Relaxed structures: R-3m KHoS2(0001) on R3m InSe(0001)

2 cells of KHoS2(0001) on 2 of InSe(0001), with [11-20] along [1-210]; the film is strained by +0.6% and +0.6% in the plane and −0.3% along its normal. The learned potential PET-MAD placed the film on the substrate, for up to three pairs of terminations. DFT then relaxed up to 6 Å on each side of the interface, with the rest of the substrate held and the rest of the film rigid, and the same atoms of each slab alone.

The interface (6 Ho, 12 In, 6 K, 12 S and 12 Se atoms), relaxed in r2SCAN+rVV10:
48
Lattice="4.022 0 0 0 6.9663 0 0 0 60.48" pbc="T T F"
Se 0.005 0.006 7.247
Se 2.016 3.489 7.247
In 0.005 2.328 8.52
In 2.016 5.812 8.52
In 0 2.322 11.315
In 2.011 5.805 11.315
Se 0 0 12.586
Se 2.011 3.483 12.586
Se 0 2.322 15.69
Se 2.011 5.805 15.69
In 2.011 1.161 16.96
In 0 4.644 16.96
In 2.011 1.161 19.748
In 0 4.644 19.748
Se 0 2.322 21.018
Se 2.011 5.805 21.018
Se 2.011 1.161 24.122
Se 0 4.644 24.122
In 2.011 3.487 25.385
In 0 6.962 25.383
In 2.018 3.517 28.168
In 0.009 6.945 28.167
Se 2.021 1.17 29.427
Se 0.007 4.648 29.477
K 0.018 2.257 32.098
S 2.03 3.433 33.958
S 0.02 6.922 33.977
Ho 2.031 1.093 35.434
Ho 0.02 4.62 35.399
S 0.02 2.287 36.894
S 2.031 5.745 36.895
K 2.031 3.436 39.035
K 0.02 6.919 39.035
S 2.03 1.115 41.194
S 0.019 4.598 41.194
Ho 0.02 2.274 42.66
Ho 2.031 5.757 42.66
S 2.031 3.436 44.126
S 0.02 6.919 44.126
K 2.031 1.114 46.283
K 0.02 4.597 46.283
S 0.018 2.256 48.416
S 2.029 5.775 48.415
Ho 2.028 3.458 49.885
Ho 0.017 6.901 49.929
S 2.03 1.12 51.41
S 0.021 4.59 51.371
K 0.02 2.303 53.249

The strained slab of R-3m KHoS2(0001) alone (6 Ho, 6 K and 12 S atoms), relaxed in r2SCAN+rVV10:
24
Lattice="4.022 0 0 0 6.9663 0 0 0 34.56" pbc="T T F"
K 0.024 2.255 6.739
S 2.035 3.435 8.55
S 0.023 6.925 8.578
Ho 0.024 4.625 10.013
Ho 2.035 1.093 10.05
S 0.023 2.294 11.498
S 2.034 5.746 11.501
K 2.034 3.44 13.656
K 0.023 6.923 13.656
S 2.033 1.119 15.815
S 0.022 4.602 15.815
Ho 0.023 2.278 17.281
Ho 2.034 5.761 17.281
S 2.034 3.439 18.747
S 0.023 6.923 18.747
K 2.034 1.117 20.904
K 0.023 4.601 20.904
S 0.021 2.26 23.038
S 2.032 5.779 23.036
Ho 2.031 3.462 24.506
Ho 0.02 6.905 24.551
S 2.032 1.124 26.031
S 0.023 4.594 25.992
K 0.023 2.307 27.871
